Crystal record: La4P2S3 (P-6m2)

The formula and the starting structure were drawn at random, so another structure may well be more stable.

PBE: plane-wave DFT (VASP), gave the structure
MACE-MPA-0: machine-learned potential, relaxed for itself

Computing times, on virtual CPUs of a shared server
Method | k-points | One run
PBE (VASP) | 4×4×7 | 4.1 min on 1 CPU
HSE06+D3(BJ) (VASP) | 2×2×4 | 13 min on 2 CPUs
MACE-MPA-0 | n/a | under 1 s on 1 CPU
One run is the wall time to compute the 9-atom cell from scratch, at fixed geometry with those k-points, plus any analysis of its bands, orbitals and charges, which differs between methods.

A machine-learned potential finds that this structure, once disturbed, distorts and gains at least 251 meV per atom. The formation energy's elemental references include orthorhombic P and the S8 molecule.

Hexagonal, P-6m2 (No. 187), with a = 8.625 Å, c = 4.076 Å
P 1a (0, 0, 0), 1e (2/3, 1/3, 0)
S 3k (0.2017, 0.4035, 1/2)
La 3k (0.3241, 0.1620, 1/2), 1c (1/3, 2/3, 0)

At 0 K, MACE-MPA-0 finds it unstable, with imaginary vibration at the zone centre (down to 30i cm⁻¹).

Property | Method and value
Formation energy (eV/atom) | PBE gives −1.654, MACE-MPA-0 gives −1.619
Volume per atom (Å³) | PBE gives 29.17, MACE-MPA-0 gives 28.93
Bulk modulus (GPa) | MACE-MPA-0 gives 54

It has no band gap in PBE. PBE in the program GPAW has no result, as it didn't converge within the allowed steps. RPBE+D3 in the program GPAW has no result, as it didn't converge within the allowed steps.